Relaxed surfaces of Sb2Mn4O9 (Pbcn)

Miller indices refer to the conventional cell with roughly a = 9.2 Å, b = 5.4 Å, c = 14.4 Å. A slab's termination, or an adsorbate's site, needn't be the most stable one. Unless it was free, the lattice is the bulk crystal's, which may come from another functional.

A (001) slab with O added as an adsorbate (16 Mn, 37 O and 8 Sb atoms), relaxed in r2SCAN+U with the first 20 atoms held:
61
Lattice="5.3911 0 0 0 9.2466 0 0 0 28.277" pbc="T T F"
Mn 2.48 1.385 6.429
Mn 5.174 3.253 6.422
O 0.531 1.438 6.618
O 3.226 3.2 6.611
O 0.843 4.751 6.921
O 3.538 9.131 6.923
O 3.456 6.082 7.067
O 0.759 7.8 7.066
Sb 5.232 0.037 7.815
Sb 2.537 4.597 7.814
Mn 5.24 6.197 8.152
Mn 2.544 7.683 8.15
O 1.366 0.043 9.237
O 4.527 1.341 9.23
O 1.833 3.29 9.227
O 4.061 4.587 9.234
O 1.788 5.871 9.269
O 4.484 8.008 9.27
Mn 2.594 1.501 10.135
Mn 5.29 3.131 10.133
Sb 2.596 4.707 10.756
Sb 5.288 9.167 10.759
O 0.814 1.512 11.49
O 3.516 3.116 11.484
O 3.542 0.124 11.617
O 0.85 4.5 11.609
O 3.429 6.116 11.719
O 0.733 7.763 11.726
Mn 5.282 6.134 12.638
Mn 2.58 7.733 12.656
Mn 2.812 1.493 13.138
Mn 0.11 3.096 13.116
O 1.96 3.116 14.041
O 4.655 1.493 14.071
O 4.541 4.735 14.141
O 1.837 9.125 14.186
O 1.853 6.128 14.257
O 4.558 7.747 14.304
Sb 0.091 0.087 15.043
Sb 2.789 4.542 14.973
Mn 0.105 6.121 15.639
Mn 2.784 7.769 15.667
O 0.885 1.251 16.548
O 3.608 3.365 16.505
O 1.333 4.635 16.501
O 3.542 5.944 16.473
O 0.837 7.922 16.549
O 4.008 9.223 16.557
Mn 2.818 1.566 17.632
Mn 0.144 3.062 17.67
Sb 2.872 4.655 17.891
Sb 0.125 9.194 17.994
O 4.598 1.452 18.737
O 1.926 3.26 18.756
O 4.532 4.604 18.845
O 2.061 6.312 18.81
O 1.815 0.161 18.881
O 4.804 7.829 19.215
Mn 0.133 6.018 19.693
Mn 2.921 8.104 19.74
O 2.093 6.274 20.323

A (001) slab with O2H added as an adsorbate (1 H, 16 Mn, 38 O and 8 Sb atoms, net moment 1 μB), relaxed in r2SCAN+U with the first 20 atoms held:
63
Lattice="5.3911 0 0 0 9.2466 0 0 0 28.277" pbc="T T F"
Mn 2.48 1.385 6.429
Mn 5.174 3.253 6.422
O 0.531 1.438 6.618
O 3.226 3.2 6.611
O 0.843 4.751 6.921
O 3.538 9.131 6.923
O 3.456 6.082 7.067
O 0.759 7.8 7.066
Sb 5.232 0.037 7.815
Sb 2.537 4.597 7.814
Mn 5.24 6.197 8.152
Mn 2.544 7.683 8.15
O 1.366 0.043 9.237
O 4.527 1.341 9.23
O 1.833 3.29 9.227
O 4.061 4.587 9.234
O 1.788 5.871 9.269
O 4.484 8.008 9.27
Mn 2.594 1.501 10.135
Mn 5.29 3.131 10.133
Sb 2.597 4.706 10.755
Sb 5.293 9.17 10.757
O 0.819 1.518 11.481
O 3.511 3.114 11.48
O 3.552 0.127 11.619
O 0.854 4.505 11.616
O 3.429 6.115 11.718
O 0.743 7.763 11.719
Mn 5.275 6.143 12.631
Mn 2.589 7.733 12.653
Mn 2.857 1.513 13.141
Mn 0.171 3.109 13.133
O 4.705 1.498 14.053
O 2.009 3.126 14.078
O 4.587 4.736 14.158
O 1.883 9.123 14.168
O 1.922 6.124 14.307
O 4.598 7.737 14.282
Sb 0.134 0.078 15.011
Sb 2.85 4.538 15.031
Mn 0.153 6.101 15.623
Mn 2.834 7.753 15.675
O 0.95 1.233 16.522
O 3.661 3.368 16.529
O 3.612 5.943 16.524
O 0.867 7.895 16.523
O 4.062 9.242 16.513
O 1.385 4.659 16.573
Mn 2.883 1.535 17.638
Mn 0.219 3.046 17.651
Sb 0.177 9.184 17.946
Sb 2.933 4.662 17.963
O 4.692 1.433 18.733
O 2.019 3.182 18.745
O 1.913 9.231 18.798
O 4.63 4.541 18.86
O 2.242 6.11 19.136
O 4.697 7.784 19.051
Mn 0.277 6.069 19.362
Mn 2.908 7.797 19.74
H 2.139 0.492 21.026
O 1.821 7.875 21.239
O 2.658 9.018 21.442

A (001) slab with O2H added as an adsorbate (1 H, 16 Mn, 38 O and 8 Sb atoms, net moment 1 μB), relaxed in r2SCAN+U with the first 20 atoms held:
63
Lattice="5.3911 0 0 0 9.2466 0 0 0 28.277" pbc="T T F"
Mn 2.48 1.385 6.429
Mn 5.174 3.253 6.422
O 0.531 1.438 6.618
O 3.226 3.2 6.611
O 0.843 4.751 6.921
O 3.538 9.131 6.923
O 3.456 6.082 7.067
O 0.759 7.8 7.066
Sb 5.232 0.037 7.815
Sb 2.537 4.597 7.814
Mn 5.24 6.197 8.152
Mn 2.544 7.683 8.15
O 1.366 0.043 9.237
O 4.527 1.341 9.23
O 1.833 3.29 9.227
O 4.061 4.587 9.234
O 1.788 5.871 9.269
O 4.484 8.008 9.27
Mn 2.594 1.501 10.135
Mn 5.29 3.131 10.133
Sb 2.592 4.709 10.76
Sb 5.291 9.165 10.757
O 0.819 1.511 11.487
O 3.509 3.118 11.491
O 3.54 0.123 11.6
O 0.846 4.498 11.617
O 3.428 6.105 11.74
O 0.729 7.752 11.718
Mn 2.589 7.739 12.631
Mn 5.287 6.136 12.679
Mn 2.78 1.502 13.115
Mn 0.092 3.12 13.126
O 4.633 1.492 14.018
O 1.932 3.094 14.09
O 1.817 9.107 14.123
O 4.5 4.731 14.184
O 1.761 6.062 14.306
O 4.498 7.735 14.265
Sb 0.069 0.075 14.976
Sb 2.758 4.522 15.022
Mn 0.026 6.107 15.699
Mn 2.755 7.787 15.658
O 0.903 1.258 16.443
O 4.005 0.024 16.492
O 3.387 5.927 16.482
O 0.798 7.93 16.451
O 3.598 3.39 16.565
O 1.176 4.54 16.592
Mn 2.819 1.55 17.547
Mn 0.13 3.152 17.584
Sb 0.151 9.235 17.915
Sb 2.76 4.714 18.017
O 4.74 1.684 18.534
O 1.774 3.139 18.624
O 1.871 0.071 18.765
O 4.508 4.607 18.78
O 4.715 7.911 19.018
O 1.966 6.08 19.113
Mn 2.818 7.861 19.713
Mn 0.04 6.104 19.802
O 4.698 6.414 21.623
O 3.541 7.33 21.638
H 3.001 6.908 22.317

A (001) slab with O2H added as an adsorbate (1 H, 16 Mn, 38 O and 8 Sb atoms, net moment 1 μB), relaxed in r2SCAN+U with the first 20 atoms held:
63
Lattice="5.3911 0 0 0 9.2466 0 0 0 28.277" pbc="T T F"
Mn 2.48 1.385 6.429
Mn 5.174 3.253 6.422
O 0.531 1.438 6.618
O 3.226 3.2 6.611
O 0.843 4.751 6.921
O 3.538 9.131 6.923
O 3.456 6.082 7.067
O 0.759 7.8 7.066
Sb 5.232 0.037 7.815
Sb 2.537 4.597 7.814
Mn 5.24 6.197 8.152
Mn 2.544 7.683 8.15
O 1.366 0.043 9.237
O 4.527 1.341 9.23
O 1.833 3.29 9.227
O 4.061 4.587 9.234
O 1.788 5.871 9.269
O 4.484 8.008 9.27
Mn 2.594 1.501 10.135
Mn 5.29 3.131 10.133
Sb 2.593 4.711 10.759
Sb 5.288 9.166 10.759
O 0.813 1.51 11.494
O 3.514 3.117 11.489
O 3.541 0.134 11.615
O 0.842 4.506 11.603
O 3.428 6.117 11.724
O 0.728 7.764 11.735
Mn 5.285 6.135 12.666
Mn 2.59 7.739 12.653
Mn 2.773 1.503 13.125
Mn 0.059 3.122 13.111
O 1.908 3.113 14.024
O 4.619 1.516 14.086
O 4.484 4.745 14.143
O 1.792 9.126 14.164
O 1.769 6.105 14.275
O 4.444 7.776 14.265
Sb 0.045 0.068 14.995
Sb 2.734 4.523 14.993
Mn 0.021 6.041 15.698
Mn 2.711 7.722 15.657
O 3.551 3.33 16.443
O 0.689 7.918 16.438
O 3.866 0.055 16.53
O 1.268 4.567 16.517
O 3.443 5.909 16.474
O 0.91 1.192 16.586
Mn 0.074 3.037 17.547
Mn 2.792 1.421 17.558
Sb 2.79 4.584 17.94
Sb 0.043 9.102 17.979
O 1.995 2.882 18.532
O 4.418 1.415 18.599
O 4.516 4.491 18.751
O 1.763 9.181 18.819
O 4.624 7.684 18.956
O 1.948 5.871 19.106
Mn 2.744 7.678 19.694
Mn 0.03 5.939 19.806
O 4.762 6.369 21.635
O 3.531 7.18 21.612
H 3.011 6.733 22.292

A (001) slab with O2H added as an adsorbate (1 H, 16 Mn, 38 O and 8 Sb atoms, net moment 1 μB), relaxed in r2SCAN+U with the first 20 atoms held:
63
Lattice="5.3911 0 0 0 9.2466 0 0 0 28.277" pbc="T T F"
Mn 2.48 1.385 6.429
Mn 5.174 3.253 6.422
O 0.531 1.438 6.618
O 3.226 3.2 6.611
O 0.843 4.751 6.921
O 3.538 9.131 6.923
O 3.456 6.082 7.067
O 0.759 7.8 7.066
Sb 5.232 0.037 7.815
Sb 2.537 4.597 7.814
Mn 5.24 6.197 8.152
Mn 2.544 7.683 8.15
O 1.366 0.043 9.237
O 4.527 1.341 9.23
O 1.833 3.29 9.227
O 4.061 4.587 9.234
O 1.788 5.871 9.269
O 4.484 8.008 9.27
Mn 2.594 1.501 10.135
Mn 5.29 3.131 10.133
Sb 2.591 4.714 10.761
Sb 5.288 9.165 10.758
O 0.82 1.513 11.486
O 3.509 3.124 11.495
O 3.538 0.13 11.6
O 0.84 4.511 11.614
O 3.432 6.107 11.742
O 0.725 7.754 11.725
Mn 2.587 7.745 12.642
Mn 5.283 6.138 12.687
Mn 2.749 1.526 13.105
Mn 0.051 3.144 13.12
O 4.607 1.513 14.005
O 1.895 3.123 14.071
O 1.802 9.138 14.129
O 4.466 4.719 14.217
O 1.765 6.116 14.277
O 4.49 7.758 14.27
Sb 0.053 0.113 14.968
Sb 2.7 4.543 15.035
Mn 0.037 6.139 15.686
Mn 2.754 7.795 15.661
O 0.788 7.986 16.446
O 3.967 0.085 16.472
O 0.886 1.32 16.472
O 3.47 5.899 16.474
O 3.468 3.256 16.618
O 1.263 4.653 16.552
Mn 2.772 1.675 17.603
Mn 0.064 3.164 17.659
Sb 0.116 0.03 17.894
Sb 2.753 4.766 18.027
O 1.937 0.25 18.637
O 4.533 1.52 18.63
O 1.912 3.15 18.701
O 4.499 4.672 18.81
O 4.796 7.905 19.012
O 1.986 6.188 19.067
Mn 0.082 6.139 19.748
Mn 2.871 8.021 19.722
O 4.432 6.539 21.589
O 3.279 7.469 21.584
H 4.881 6.837 22.391

A (001) slab with O2H added as an adsorbate (1 H, 16 Mn, 38 O and 8 Sb atoms, net moment 1 μB), relaxed in r2SCAN+U with the first 20 atoms held:
63
Lattice="5.3911 0 0 0 9.2466 0 0 0 28.277" pbc="T T F"
Mn 2.48 1.385 6.429
Mn 5.174 3.253 6.422
O 0.531 1.438 6.618
O 3.226 3.2 6.611
O 0.843 4.751 6.921
O 3.538 9.131 6.923
O 3.456 6.082 7.067
O 0.759 7.8 7.066
Sb 5.232 0.037 7.815
Sb 2.537 4.597 7.814
Mn 5.24 6.197 8.152
Mn 2.544 7.683 8.15
O 1.366 0.043 9.237
O 4.527 1.341 9.23
O 1.833 3.29 9.227
O 4.061 4.587 9.234
O 1.788 5.871 9.269
O 4.484 8.008 9.27
Mn 2.594 1.501 10.135
Mn 5.29 3.131 10.133
Sb 2.593 4.715 10.758
Sb 5.286 9.168 10.761
O 0.814 1.512 11.496
O 3.515 3.124 11.492
O 3.54 0.138 11.616
O 0.84 4.508 11.599
O 3.425 6.125 11.72
O 0.73 7.77 11.739
Mn 5.285 6.136 12.652
Mn 2.589 7.742 12.671
Mn 2.748 1.514 13.119
Mn 0.04 3.138 13.109
O 1.892 3.129 14.024
O 4.596 1.536 14.084
O 4.464 4.76 14.134
O 1.772 9.145 14.172
O 1.753 6.125 14.261
O 4.422 7.798 14.276
Sb 0.023 0.094 14.998
Sb 2.717 4.544 14.987
Mn 0.003 6.078 15.673
Mn 2.688 7.754 15.681
O 3.53 3.362 16.45
O 0.668 7.95 16.446
O 3.852 0.092 16.539
O 1.242 4.599 16.504
O 3.428 5.935 16.464
O 0.895 1.227 16.588
Mn 0.05 3.076 17.542
Mn 2.77 1.458 17.567
Sb 2.759 4.629 17.935
Sb 0.026 9.144 17.984
O 1.966 2.926 18.532
O 4.396 1.459 18.599
O 4.48 4.524 18.769
O 1.744 9.224 18.82
O 4.596 7.74 18.975
O 1.921 5.944 19.062
Mn 0.013 6.007 19.71
Mn 2.718 7.766 19.805
O 4.494 6.406 21.603
O 3.255 7.204 21.631
H 4.972 6.787 22.352

A (001) slab with O2H added as an adsorbate (1 H, 16 Mn, 38 O and 8 Sb atoms, net moment 1 μB), relaxed in r2SCAN+U with the first 20 atoms held:
63
Lattice="5.3911 0 0 0 9.2466 0 0 0 28.277" pbc="T T F"
Mn 2.48 1.385 6.429
Mn 5.174 3.253 6.422
O 0.531 1.438 6.618
O 3.226 3.2 6.611
O 0.843 4.751 6.921
O 3.538 9.131 6.923
O 3.456 6.082 7.067
O 0.759 7.8 7.066
Sb 5.232 0.037 7.815
Sb 2.537 4.597 7.814
Mn 5.24 6.197 8.152
Mn 2.544 7.683 8.15
O 1.366 0.043 9.237
O 4.527 1.341 9.23
O 1.833 3.29 9.227
O 4.061 4.587 9.234
O 1.788 5.871 9.269
O 4.484 8.008 9.27
Mn 2.594 1.501 10.135
Mn 5.29 3.131 10.133
Sb 2.592 4.709 10.76
Sb 5.291 9.165 10.757
O 0.82 1.511 11.487
O 3.508 3.118 11.492
O 3.541 0.126 11.6
O 0.846 4.499 11.619
O 3.428 6.104 11.742
O 0.73 7.752 11.718
Mn 2.59 7.741 12.633
Mn 5.286 6.138 12.682
Mn 2.775 1.506 13.112
Mn 0.09 3.124 13.128
O 4.627 1.499 14.016
O 1.93 3.097 14.096
O 1.809 9.112 14.117
O 4.494 4.732 14.187
O 1.755 6.066 14.299
O 4.491 7.74 14.259
Sb 0.063 0.08 14.971
Sb 2.751 4.53 15.023
Mn 0.019 6.116 15.697
Mn 2.748 7.795 15.657
O 0.894 1.26 16.44
O 0.79 7.938 16.445
O 3.995 0.034 16.483
O 3.378 5.931 16.482
O 3.597 3.398 16.579
O 1.17 4.549 16.588
Mn 2.804 1.551 17.541
Mn 0.113 3.165 17.586
Sb 0.136 9.242 17.91
Sb 2.744 4.721 18.018
O 4.723 1.688 18.527
O 1.75 3.145 18.62
O 1.852 0.08 18.767
O 4.483 4.618 18.798
O 4.694 7.908 18.992
O 1.947 6.087 19.113
Mn 2.804 7.867 19.701
Mn 0.024 6.114 19.81
O 4.747 6.501 21.642
O 3.555 7.373 21.629
H 3.025 6.952 22.317

A (001) slab (16 Mn, 36 O and 8 Sb atoms), relaxed in r2SCAN+U with the first 20 atoms held:
60
Lattice="5.3911 0 0 0 9.2466 0 0 0 28.277" pbc="T T F"
Mn 2.48 1.385 6.429
Mn 5.174 3.253 6.422
O 0.531 1.438 6.618
O 3.226 3.2 6.611
O 0.843 4.751 6.921
O 3.538 9.131 6.923
O 3.456 6.082 7.067
O 0.759 7.8 7.066
Sb 5.232 0.037 7.815
Sb 2.537 4.597 7.814
Mn 5.24 6.197 8.152
Mn 2.544 7.683 8.15
O 1.366 0.043 9.237
O 4.527 1.341 9.23
O 1.833 3.29 9.227
O 4.061 4.587 9.234
O 1.788 5.871 9.269
O 4.484 8.008 9.27
Mn 2.594 1.501 10.135
Mn 5.29 3.131 10.133
Sb 2.591 4.709 10.757
Sb 5.287 9.17 10.758
O 0.817 1.513 11.49
O 3.512 3.12 11.49
O 3.541 0.13 11.612
O 0.843 4.504 11.609
O 3.424 6.118 11.72
O 0.73 7.76 11.718
Mn 5.275 6.138 12.641
Mn 2.579 7.742 12.641
Mn 2.784 1.514 13.131
Mn 0.088 3.12 13.13
O 4.634 1.498 14.053
O 1.94 3.138 14.051
O 4.52 4.753 14.162
O 1.823 9.127 14.16
O 1.849 6.137 14.281
O 4.544 7.745 14.281
Sb 0.076 0.087 15.012
Sb 2.772 4.548 15.012
Mn 0.073 6.124 15.64
Mn 2.769 7.758 15.64
O 0.88 1.249 16.502
O 3.577 3.386 16.502
O 1.303 4.668 16.536
O 3.528 5.967 16.542
O 0.834 7.915 16.54
O 3.998 9.215 16.534
Mn 2.819 1.575 17.625
Mn 0.124 3.06 17.624
Sb 2.827 4.662 17.955
Sb 0.131 9.22 17.955
O 4.605 1.456 18.708
O 1.909 3.178 18.707
O 1.825 0.125 18.848
O 4.521 4.51 18.849
O 2.138 6.06 19.157
O 4.833 7.818 19.152
Mn 2.885 7.875 19.349
Mn 0.191 6.004 19.357
